Relaxed structures from a DFT study of these cases:
- an O vacancy with 2 N in place of 2 O beside it near the interface of amorphous Al2O3 on amorphous InGaZnO4
- an O vacancy near the interface of amorphous Al2O3 on amorphous InGaZnO4

They can include metastable forms and reference structures, such as a clean host or a free molecule. Learned potentials proposed many of the starting structures, and made any amorphous part.

A periodic cell (Al52Ga20In20N2O155Zn20, charge +4), relaxed in r2SCAN:
269
Lattice="11 0 0 0 11 0 0 0 25.6374" pbc="T T T"
Ga 8.285 3.732 0.285
O 7.592 9.477 0.272
O 0.297 9.918 0.252
In 2.597 3.963 0.521
Zn 6.927 0.223 0.743
Zn 3.57 0.553 0.721
O 5.714 7.171 0.669
Ga 5.705 5.285 1.107
O 8.981 5.291 1.106
In 3.59 7.519 1.098
In 9.435 9.116 1.099
O 5.891 3.238 1.202
In 10.971 6.153 1.179
O 1.417 7.725 1.157
O 3.856 5.39 1.37
O 3.379 9.814 1.626
O 3.099 2.22 1.669
O 9.118 2.76 1.657
Zn 0.043 2.886 1.67
O 0.393 0.966 1.767
Zn 1.497 9.661 1.84
O 0.92 4.493 2.215
O 5.838 0.325 2.405
O 9.67 7.522 2.542
O 8.806 10.617 2.532
Ga 5.832 2.152 2.619
O 6.416 5.561 2.897
Zn 8.458 5.819 2.958
O 4.354 7.701 3.113
Ga 10.387 0.314 3.154
Ga 2.881 2.055 3.466
O 0.419 9.729 3.489
In 4.34 9.919 3.497
Zn 8.896 2.862 3.572
O 1.102 6.736 3.746
O 7.177 2.141 3.885
O 4.623 2.742 3.922
Zn 4.979 4.746 3.988
Ga 1.328 4.881 3.999
Ga 10.764 7.984 3.966
O 2.98 0.403 4.211
O 9.369 4.575 4.241
In 7.432 10.974 4.233
Zn 2.918 7.135 4.275
In 6.096 7.359 4.308
O 1.654 3.023 4.378
O 10.105 1.49 4.538
O 6.083 9.42 4.489
O 3.201 5.215 4.599
O 7.977 6.925 5.022
Zn 1.634 10.214 4.979
O 3.003 8.861 5.083
Ga 5.705 2.46 5.541
Zn 0.128 2.879 5.647
O 6.16 4.287 5.598
O 8.807 10.166 5.617
O 10.678 8.147 5.762
O 0.814 4.898 5.908
O 6.601 0.963 6.014
In 8.344 5.019 5.963
O 5.064 6.818 6.112
In 2.757 4.091 6.415
O 4.117 2.402 6.608
In 8.691 8.293 6.611
Zn 0.3 6.547 6.715
O 0.892 10.788 6.676
In 9.803 0.541 6.773
In 3.925 8.325 6.903
Zn 2.74 0.929 6.997
O 9.673 2.676 7.054
O 1.475 2.54 7.163
Zn 5.668 5.381 7.328
O 4.169 10.409 7.29
O 9.427 6.306 7.378
O 1.803 7.677 7.5
O 6.958 8.843 7.704
Ga 0.818 9.262 7.739
In 6.356 10.874 7.722
O 7.432 4.497 7.794
O 3.985 4.556 8.109
O 10.079 9.059 8.347
O 8.365 0.467 8.376
In 8.02 2.611 8.563
Ga 4.302 2.704 8.581
O 5.998 1.958 8.682
In 0.177 3.096 8.727
O 3.259 1.149 9.037
Zn 8.554 5.57 9.012
O 4.157 8.332 9.044
O 5.841 6.116 9.198
Ga 3.824 10.236 9.185
O 10.849 1.099 9.303
O 1.901 9.749 9.258
Zn 2.196 7.676 9.491
In 6.255 8.182 9.538
O 9.427 3.9 9.651
Zn 1.549 0.545 9.905
O 1.649 3.963 9.903
Ga 9.877 8.064 9.902
O 5.622 10.416 9.86
Ga 4.477 5.265 10.113
O 0.34 7.018 10.094
O 8.226 7.196 10.066
In 9.311 0.24 10.379
O 4.339 3.403 10.438
Zn 5.982 1.395 10.561
O 7.916 1.78 10.69
O 3.017 6.392 10.689
Ga 2.67 3.032 11.207
O 9.689 9.386 11.209
In 0.989 5.463 11.285
O 2.078 1.343 11.55
In 9.146 3.088 11.765
O 5.251 5.879 11.85
Zn 7.361 6.541 11.771
O 3.401 9.308 11.759
Ga 4.168 7.489 11.851
O 5.941 8.37 11.925
O 0.056 3.593 12.075
O 7.944 4.773 12.119
Zn 5.071 10.254 12.213
O 5.213 1.138 12.256
O 10.033 0.952 12.451
O 2.509 4.186 12.676
Ga 0.852 1.077 12.877
Ga 9.822 8.883 12.989
O 8.307 7.733 13.188
Zn 4.127 5.015 13.317
O 0.424 5.693 13.299
O 0.568 8.268 13.304
Ga 2.307 9.099 13.267
O 3.305 7.323 13.456
Al 0.887 4.003 13.645
Al 7.234 4.258 13.603
Ga 5.948 1.97 13.676
O 5.543 3.773 13.69
N 7.869 2.487 13.784
Ga 6.708 8.443 13.758
O 1.485 10.677 13.863
O 6.283 10.187 14.021
O 1.017 2.321 14.147
Al 0.645 6.906 14.483
O 9.503 9.926 14.472
In 9.181 1.006 14.613
N 7.415 5.54 14.906
O 3.104 9.24 15.062
O 5.803 7.58 15.212
O 4.108 5.701 15.288
Al 3.593 7.515 15.291
O 5.344 1.423 15.376
O 0.87 4.338 15.513
O 10.234 7.226 15.471
O 1.955 6.766 15.616
Al 1.891 10.419 15.63
Al 6.174 10.877 15.645
O 3.066 3.335 15.819
Al 1.315 2.542 15.909
Al 5.765 5.721 15.865
Al 8.698 6.475 15.879
Al 9.845 8.955 15.931
Al 2.493 5.037 15.992
O 10.342 2.083 16.089
O 7.825 0.229 16.2
O 2.048 0.994 16.336
O 8.238 8.194 16.333
Al 4.564 2.696 16.409
O 0.415 9.659 16.391
O 5.668 4.092 16.71
O 8.799 4.953 16.839
O 5.545 9.688 16.771
Al 9.46 3.3 16.929
Al 6.578 8.196 16.954
O 3.95 7.651 17.242
O 7.819 2.691 17.315
O 6.623 6.339 17.397
Al 7.154 4.318 17.625
O 2.702 10.143 17.672
Al 7.829 1.004 17.796
O 2.543 5.208 17.777
Al 4.182 9.301 17.827
O 4.215 1.898 17.936
O 1.343 2.637 18.038
Al 2.541 1.028 18.139
Al 0.955 9.546 18.111
Al 2.778 6.858 18.321
O 1.367 7.861 18.507
O 6.406 0.442 18.648
O 9.995 3.356 18.603
O 9.331 0.738 18.71
Al 1.346 4.309 18.719
O 6.814 8.468 18.724
O 10.234 9.03 18.678
O 0.869 0.216 18.872
Al 10.849 1.792 18.887
O 0.111 5.562 18.891
Al 7.232 6.745 19.154
O 7.489 4.705 19.322
O 8.989 6.705 19.251
Al 10.732 7.332 19.25
Al 9.448 4.925 19.387
Al 5.061 1.474 19.489
O 4.559 9.303 19.614
Al 9.49 10.251 19.699
Al 6.379 9.925 19.819
O 3.283 0.853 19.911
O 3.485 6.697 19.935
O 2.003 4.2 20.386
O 5.974 6.358 20.356
O 5.96 2.778 20.454
O 7.989 10.193 20.535
O 0.478 1.92 20.561
Al 4.868 7.74 20.74
Al 1.021 0.165 20.773
Al 6.147 4.595 20.825
O 2.071 9.695 20.845
O 5.54 0.326 20.897
O 0.141 7.371 20.989
Al 3.764 10.431 20.971
O 9.797 4.648 21.071
Al 3.01 5.484 21.119
O 10.455 10.392 21.123
O 6.221 8.76 21.449
Al 1.384 2.992 21.559
O 4.42 4.577 21.705
Al 6.582 1.63 21.828
Al 1.676 8.148 21.799
Al 0.087 5.741 21.931
O 3.644 8.212 22.009
O 1.863 6.282 22.191
Al 7.601 9.604 22.161
O 8.248 2.317 22.264
O 7.188 4.847 22.324
O 2.754 2.414 22.547
Al 8.831 4.132 22.462
O 1.055 0.414 22.577
O 0.56 4.01 22.698
O 3.887 10.879 22.793
Al 10.619 10.227 22.908
O 7.008 0.097 23.032
Al 4.177 3.357 22.973
O 9.07 9.061 23.008
O 5.629 2.369 23.162
O 9.822 5.934 23.179
O 0.758 8.812 23.284
Al 2.512 0.818 23.359
O 5.029 6.438 23.65
Al 6.592 5.762 23.735
Al 4.166 7.927 23.656
Al 9.296 7.464 23.814
Al 5.371 10.824 23.78
Al 8.684 1.655 23.876
O 10.013 0.513 24.199
O 9.331 3.512 24.203
O 7.594 7.16 24.225
O 5.4 9.116 24.268
Al 0.114 3.939 24.369
O 4.094 3.48 24.732
O 2.848 8.068 24.783
O 2.17 0.538 25.019
Al 1.062 8.394 25.036
Al 5.731 2.629 25.059
O 6.712 4.603 25.107
O 7.533 1.946 25.225
Al 6.587 8.222 25.235
O 5.221 0.802 25.27
O 1.017 5.153 25.25
O 10.274 7.673 25.283
O 0.587 2.576 25.375
Al 0.455 0.747 25.526

A periodic cell (Al52Ga20In20N2O155Zn20, charge +4), relaxed in r2SCAN:
269
Lattice="11 0 0 0 11 0 0 0 25.6374" pbc="T T T"
Ga 8.308 3.717 0.117
O 0.332 9.935 0.216
O 7.599 9.444 0.265
In 2.607 3.977 0.487
O 5.741 7.132 0.647
Zn 3.545 0.585 0.73
Zn 6.835 0.135 0.771
Ga 5.707 5.256 1.105
O 8.998 5.277 1.076
In 3.627 7.527 1.11
In 9.45 9.142 1.132
O 5.826 3.22 1.177
In 0.01 6.169 1.233
O 1.45 7.744 1.177
O 3.859 5.394 1.365
Zn 0.04 2.92 1.581
O 9.09 2.906 1.613
O 3.393 9.831 1.613
O 0.318 0.998 1.673
O 3.041 2.25 1.658
Zn 1.513 9.693 1.812
O 0.878 4.495 2.263
O 5.772 0.343 2.38
Ga 5.858 2.158 2.609
O 9.687 7.524 2.573
O 8.803 10.605 2.569
O 6.436 5.576 2.883
Zn 8.459 5.83 2.929
Ga 10.399 0.347 3.112
O 4.389 7.744 3.115
Ga 2.92 2.096 3.463
Zn 8.905 2.919 3.538
O 0.432 9.763 3.467
In 4.375 9.956 3.487
O 1.127 6.752 3.764
O 7.209 2.118 3.856
O 4.659 2.768 3.912
Zn 5.007 4.78 4.01
Ga 1.331 4.893 4.029
Ga 10.797 8.006 3.983
O 3.002 0.434 4.189
O 9.331 4.625 4.242
In 7.53 0.014 4.337
Zn 2.949 7.17 4.292
In 6.13 7.409 4.29
O 10.116 1.583 4.407
O 1.722 3.049 4.418
O 6.134 9.48 4.495
O 3.221 5.25 4.613
Zn 1.655 10.25 4.948
O 8.003 6.992 5.031
O 3.04 8.908 5.097
Ga 5.765 2.496 5.524
Zn 0.149 2.758 5.616
O 6.204 4.31 5.579
O 10.743 8.183 5.785
O 8.88 10.236 5.754
O 0.807 4.87 5.931
In 8.307 5.075 5.965
O 6.68 1.028 6.064
O 5.132 6.872 6.106
In 2.778 4.086 6.392
O 4.168 2.404 6.592
In 8.726 8.31 6.622
Zn 0.327 6.539 6.701
O 0.978 10.781 6.688
In 4.008 8.388 6.887
Zn 2.792 0.94 6.984
In 9.894 0.401 7.12
O 1.518 2.494 7.122
O 9.707 2.549 7.096
O 4.222 10.495 7.318
Zn 5.673 5.434 7.355
O 9.447 6.357 7.386
O 1.886 7.646 7.501
O 6.996 8.887 7.736
Ga 0.907 9.211 7.676
O 7.478 4.514 7.824
In 6.406 10.916 7.754
O 4.004 4.578 8.079
O 10.166 9.142 8.346
Ga 4.385 2.754 8.516
O 8.343 0.457 8.575
In 8.052 2.649 8.587
In 0.19 3.038 8.639
O 6.046 1.961 8.686
Zn 8.577 5.63 9.022
O 4.229 8.4 9.02
O 3.296 1.254 9.164
O 1.979 9.788 9.224
Ga 3.878 10.313 9.193
O 10.848 1.042 9.294
O 5.941 6.163 9.274
Zn 2.335 7.774 9.487
In 6.298 8.227 9.571
O 9.54 3.941 9.667
O 1.665 3.794 9.866
Ga 9.953 8.179 9.929
O 5.635 10.458 9.944
Zn 1.545 0.508 9.95
O 0.448 7.156 10.102
O 8.324 7.279 10.104
Ga 4.644 5.3 10.227
O 4.498 3.432 10.4
In 9.311 0.348 10.544
Zn 6.011 1.481 10.595
O 3.102 6.414 10.661
O 7.935 1.921 10.773
Ga 2.852 2.886 11.044
In 1.169 5.47 10.978
O 9.83 9.468 11.302
O 2 1.368 11.606
In 9.223 3.28 11.766
Zn 7.421 6.61 11.794
O 3.369 9.272 11.82
O 5.254 5.91 11.968
Ga 4.189 7.5 11.952
O 5.94 8.405 11.972
O 7.84 4.79 12.091
O 5.128 1.182 12.245
Zn 5.063 10.282 12.178
O 10.888 4.424 12.272
O 2.588 4.168 12.414
O 10.089 1.258 12.455
Ga 0.873 1.092 13.017
Ga 9.865 8.821 13.06
O 8.302 7.768 13.219
Ga 2.276 9.031 13.313
Al 1.135 4.008 13.416
Zn 4.039 5.085 13.413
O 0.572 8.019 13.37
O 3.265 7.273 13.539
Al 7.119 4.292 13.581
Ga 5.866 1.988 13.687
O 5.435 3.783 13.721
N 7.786 2.521 13.792
Ga 6.702 8.494 13.804
O 1.362 10.598 13.894
O 6.27 10.244 14.04
O 0.969 2.492 14.191
O 1.302 5.318 14.475
O 9.524 9.965 14.466
In 9.092 1.067 14.686
Al 0.745 6.931 14.804
N 7.343 5.551 14.902
O 3.118 9.272 15.044
O 5.732 7.617 15.215
O 5.258 1.458 15.379
O 4.042 5.719 15.386
Al 3.652 7.562 15.388
O 10.18 7.225 15.523
Al 1.883 10.383 15.685
Al 6.122 10.931 15.67
O 2.902 3.395 15.819
Al 5.72 5.696 15.919
Al 8.605 6.495 15.914
Al 1.218 2.506 16.049
Al 2.329 5.101 16.038
O 1.992 7.023 16.034
Al 9.779 8.988 15.961
O 10.34 1.97 16.122
O 7.784 0.244 16.217
O 2.059 0.983 16.301
O 8.154 8.243 16.286
Al 4.45 2.75 16.395
O 0.386 9.631 16.406
O 0.513 4.151 16.632
O 5.677 4.057 16.736
O 5.504 9.751 16.796
Al 9.787 3.465 16.935
O 8.808 4.999 16.866
Al 6.493 8.22 16.959
O 8.018 2.711 17.284
O 4.065 7.689 17.31
O 6.63 6.372 17.378
Al 7.235 4.24 17.582
O 2.661 10.118 17.649
Al 7.878 1.054 17.801
O 2.551 5.194 17.826
O 4.189 1.886 17.9
Al 4.173 9.342 17.879
Al 0.908 9.516 18.131
Al 2.529 0.997 18.166
O 1.382 2.44 18.192
Al 2.74 6.878 18.236
Al 1.149 4.263 18.49
O 1.347 7.881 18.612
O 10.159 8.999 18.643
O 6.442 0.476 18.664
O 10.084 3.366 18.724
O 6.794 8.486 18.722
O 9.328 0.723 18.768
O 0.832 0.117 18.959
Al 10.851 1.739 18.981
O 0.039 5.61 18.97
Al 7.198 6.751 19.134
O 7.478 4.676 19.298
Al 10.678 7.344 19.289
Al 5.051 1.459 19.436
O 8.932 6.721 19.368
Al 9.402 4.93 19.478
O 4.562 9.325 19.645
Al 9.479 10.22 19.717
Al 6.387 9.926 19.828
O 3.334 0.802 19.883
O 3.49 6.722 19.87
O 1.891 4.175 20.261
O 5.96 6.346 20.34
O 5.929 2.774 20.395
O 7.986 10.16 20.57
O 0.426 1.826 20.672
Al 4.839 7.716 20.728
Al 0.98 0.091 20.839
Al 6.103 4.589 20.768
O 5.563 0.316 20.921
Al 2.968 5.421 20.928
O 2.089 9.681 20.889
O 0.115 7.375 21.026
Al 3.769 10.416 20.991
O 9.706 4.658 21.188
O 10.44 10.276 21.154
Al 1.385 2.997 21.494
O 6.204 8.729 21.458
O 4.362 4.535 21.606
Al 6.495 1.655 21.744
Al 1.704 8.122 21.806
Al 0.119 5.704 21.936
O 3.649 8.193 22.021
O 1.896 6.266 22.056
O 8.186 2.141 22.24
Al 7.606 9.504 22.167
O 7.14 4.74 22.285
Al 8.707 3.874 22.409
O 2.749 2.36 22.465
O 1.038 0.303 22.648
O 0.644 4.028 22.667
O 3.886 10.857 22.808
Al 4.141 3.344 22.917
Al 10.611 10.131 22.939
O 9.068 8.988 23.025
O 7.062 0.001 23.137
O 5.599 2.339 23.122
O 0.761 8.732 23.308
Al 2.503 0.814 23.355
O 10.175 6.025 23.363
O 5.056 6.383 23.593
Al 6.607 5.701 23.698
Al 4.185 7.859 23.651
Al 8.391 1.205 23.791
Al 5.353 10.763 23.8
Al 9.364 7.437 23.877
O 9.27 3.696 24.112
O 9.921 0.399 24.173
O 7.643 7.076 24.207
Al 0.042 4.099 24.299
O 5.423 9.054 24.26
O 4.069 3.461 24.679
O 2.874 8.027 24.785
O 2.155 0.646 25.025
Al 5.706 2.618 25.038
O 6.684 4.553 25.078
Al 1.089 8.372 25.06
O 7.513 1.91 25.18
Al 6.628 8.16 25.213
O 5.202 0.778 25.254
O 0.431 2.627 25.272
O 1.049 5.167 25.294
Al 0.402 0.791 25.446
O 10.263 7.705 25.384

A periodic cell (Al52Ga20In20N2O155Zn20, charge +4), relaxed in r2SCAN:
269
Lattice="11 0 0 0 11 0 0 0 25.6374" pbc="T T T"
O 0.271 9.916 0.212
Ga 8.238 3.747 0.259
O 7.584 9.479 0.277
In 2.573 3.972 0.504
O 5.66 7.166 0.567
Zn 6.877 0.218 0.705
Zn 3.564 0.563 0.71
O 8.959 5.317 1.03
Ga 5.681 5.306 1.087
In 10.969 6.147 1.149
In 3.578 7.541 1.08
O 1.409 7.729 1.113
In 9.43 9.122 1.105
O 5.928 3.261 1.198
O 3.832 5.403 1.351
O 3.096 2.24 1.64
O 9.085 2.778 1.619
Zn 0.011 2.886 1.638
O 3.387 9.81 1.591
O 0.374 0.968 1.717
Zn 1.506 9.683 1.777
O 0.914 4.482 2.195
O 5.791 0.35 2.332
O 9.71 7.514 2.517
Ga 5.872 2.154 2.611
O 8.836 10.567 2.608
O 6.42 5.608 2.861
Zn 8.456 5.832 2.879
Ga 10.419 0.325 3.144
O 4.392 7.748 3.092
Ga 2.933 2.079 3.442
In 4.412 9.947 3.447
Zn 8.909 2.878 3.541
O 0.477 9.745 3.453
O 1.175 6.741 3.704
O 7.201 2.1 3.893
O 4.666 2.761 3.91
Ga 10.84 7.985 3.912
Zn 5.017 4.767 3.995
Ga 1.372 4.884 3.974
O 3.054 0.419 4.155
O 9.33 4.617 4.176
Zn 2.971 7.176 4.303
In 6.13 7.408 4.269
In 7.547 0.012 4.362
O 10.147 1.571 4.442
O 1.727 3.032 4.393
O 6.155 9.478 4.487
O 3.242 5.244 4.619
Zn 1.721 10.232 4.904
O 8.015 7.011 4.987
O 3.1 8.898 5.133
Ga 5.753 2.467 5.54
Zn 0.157 2.8 5.649
O 6.191 4.29 5.57
O 10.778 8.183 5.707
O 8.911 10.263 5.77
O 0.809 4.874 5.855
In 8.317 5.085 5.886
O 6.678 1.019 6.119
O 5.194 6.847 6.122
In 2.771 4.087 6.387
O 4.149 2.405 6.608
Zn 0.358 6.546 6.618
In 8.754 8.325 6.573
O 1.069 10.822 6.646
In 4.103 8.372 6.913
Zn 2.788 0.939 7.011
In 9.948 0.438 7.122
O 9.725 2.589 7.123
O 1.498 2.581 7.197
O 9.487 6.357 7.287
Zn 5.695 5.381 7.352
O 4.311 10.435 7.368
O 1.931 7.609 7.452
Ga 1.02 9.22 7.577
O 7.503 4.53 7.741
O 7.059 8.871 7.821
In 6.416 10.903 7.831
O 3.983 4.556 8.127
O 10.256 9.166 8.163
O 8.354 0.486 8.56
Ga 4.308 2.693 8.573
In 8.036 2.659 8.56
In 0.17 3.125 8.746
O 6.026 2.019 8.752
Zn 8.668 5.597 8.903
O 3.251 1.159 9.032
O 4.289 8.342 9.079
O 10.876 1.081 9.247
O 1.999 9.705 9.212
Ga 3.905 10.242 9.248
O 5.897 6.022 9.3
Zn 2.284 7.641 9.43
In 6.379 8.045 9.607
O 9.414 3.96 9.696
Ga 10.102 8.196 9.718
Zn 1.561 0.479 9.871
O 8.495 7.252 9.931
O 1.605 3.983 9.971
O 0.417 6.984 10.035
Ga 4.426 5.234 10.062
O 5.572 10.562 10.093
In 9.358 0.357 10.497
O 4.298 3.381 10.452
Zn 5.979 1.523 10.662
O 3.062 6.431 10.706
O 7.946 1.873 10.796
O 10.04 9.48 11.006
Ga 2.645 3.016 11.209
In 0.932 5.457 11.323
O 2.048 1.33 11.53
Zn 8.661 6.761 11.774
Ga 4.228 7.531 11.833
O 6.04 8.147 11.764
In 8.886 3.347 11.926
O 3.515 9.346 11.884
O 4.995 5.617 11.995
O 10.859 3.587 12.132
O 7.875 5.146 12.238
Zn 5.099 10.457 12.258
O 5.306 1.408 12.438
O 10.212 0.445 12.57
O 2.32 4.128 12.709
Ga 0.961 1.01 12.943
Ga 10.169 9.415 12.92
Al 6.364 5.39 13.018
O 8.721 8.171 12.97
O 0.278 5.72 13.343
Zn 3.648 5.242 13.423
O 0.642 8.32 13.414
Ga 2.407 9.054 13.368
O 3.375 7.269 13.463
Ga 6.973 8.378 13.455
N 8.046 2.318 13.678
Al 0.692 3.98 13.694
Ga 6.157 2.254 13.823
O 6.293 10.029 13.903
O 1.658 10.679 13.943
O 5.894 4.112 14.141
O 0.843 2.28 14.184
N 6.536 6.708 14.435
Al 0.506 6.927 14.577
O 9.62 9.941 14.624
In 9.245 0.939 14.717
O 5.611 7.625 15.249
O 3.134 9.155 15.154
O 5.373 1.421 15.347
O 4.048 5.623 15.358
Al 3.607 7.442 15.362
Al 6.147 10.799 15.514
O 0.796 4.275 15.557
Al 5.757 5.314 15.629
O 1.927 6.694 15.57
Al 1.941 10.351 15.722
O 3.022 3.281 15.825
O 10.211 7.153 15.77
Al 1.285 2.476 15.944
Al 2.421 4.982 16.033
Al 9.85 8.929 16.023
O 7.755 0.161 16.157
O 10.383 1.948 16.226
O 2.081 0.956 16.367
Al 4.484 2.563 16.446
O 8.206 8.279 16.437
O 0.466 9.59 16.45
O 8.645 4.761 16.55
Al 8.773 6.549 16.688
O 5.498 9.671 16.71
O 5.603 3.949 16.788
Al 9.417 3.215 16.865
Al 6.496 8.152 16.863
O 6.743 6.225 17.15
O 7.8 2.548 17.297
O 3.962 7.599 17.292
Al 7.137 4.146 17.578
O 2.705 10.095 17.709
Al 7.765 0.869 17.774
O 2.536 5.164 17.807
Al 4.199 9.267 17.836
O 4.17 1.803 17.987
O 1.328 2.601 18.051
Al 2.511 0.966 18.189
Al 0.986 9.488 18.166
Al 2.823 6.798 18.373
O 9.932 3.303 18.545
O 1.392 7.779 18.503
O 8.975 6.586 18.609
O 6.354 0.329 18.652
O 9.284 0.65 18.682
O 6.678 8.312 18.669
O 10.249 8.959 18.689
Al 10.794 1.737 18.822
Al 1.363 4.247 18.751
O 0.835 0.188 18.85
O 0.107 5.479 18.917
Al 7.128 6.597 19.008
O 7.499 4.684 19.23
Al 10.778 7.26 19.174
Al 9.432 4.83 19.311
Al 5.024 1.365 19.533
O 4.53 9.242 19.624
Al 9.474 10.187 19.686
Al 6.333 9.828 19.82
O 3.234 0.75 19.976
O 3.48 6.64 20
O 5.951 6.259 20.287
O 5.945 2.729 20.423
O 1.99 4.151 20.412
O 0.416 1.91 20.517
O 7.968 10.034 20.479
Al 0.976 0.159 20.749
O 1.927 9.618 20.746
Al 4.872 7.657 20.785
O 5.556 0.262 20.92
Al 6.068 4.527 20.85
O 10.995 7.333 20.933
O 9.662 4.734 21.018
Al 3.664 10.247 21.017
O 10.392 10.42 21.12
Al 2.964 5.438 21.172
O 6.217 8.674 21.447
Al 1.317 2.949 21.558
O 4.374 4.5 21.7
Al 1.552 8.122 21.75
Al 6.58 1.593 21.804
Al 0.007 5.744 21.892
O 3.606 8.365 21.947
Al 7.579 9.56 22.148
O 8.225 2.323 22.235
O 1.792 6.299 22.16
O 7.126 4.827 22.31
O 1.04 0.387 22.543
Al 8.782 4.151 22.458
O 2.675 2.415 22.578
O 0.443 3.999 22.634
O 3.845 10.876 22.786
Al 10.575 10.222 22.896
O 7.028 0.083 23.007
Al 4.139 3.294 22.971
O 9.046 9.045 23.003
O 5.588 2.301 23.133
O 9.768 5.916 23.17
O 0.707 8.795 23.247
Al 2.476 0.802 23.356
O 4.996 6.526 23.37
Al 4.141 8.006 23.599
Al 6.51 5.796 23.686
Al 5.358 10.876 23.735
Al 8.657 1.658 23.85
Al 9.257 7.449 23.817
O 9.99 0.519 24.167
O 9.286 3.513 24.183
O 7.545 7.168 24.192
O 5.395 9.161 24.234
Al 0.068 3.944 24.338
O 4.085 3.483 24.717
O 2.831 8.083 24.737
O 2.144 0.534 25.013
Al 1.04 8.388 25.002
Al 5.718 2.643 25.052
O 6.641 4.62 25.052
O 5.196 0.821 25.243
O 7.502 1.952 25.19
O 0.999 5.148 25.206
Al 6.567 8.252 25.209
O 0.555 2.579 25.33
O 10.253 7.668 25.266
Al 0.427 0.751 25.5
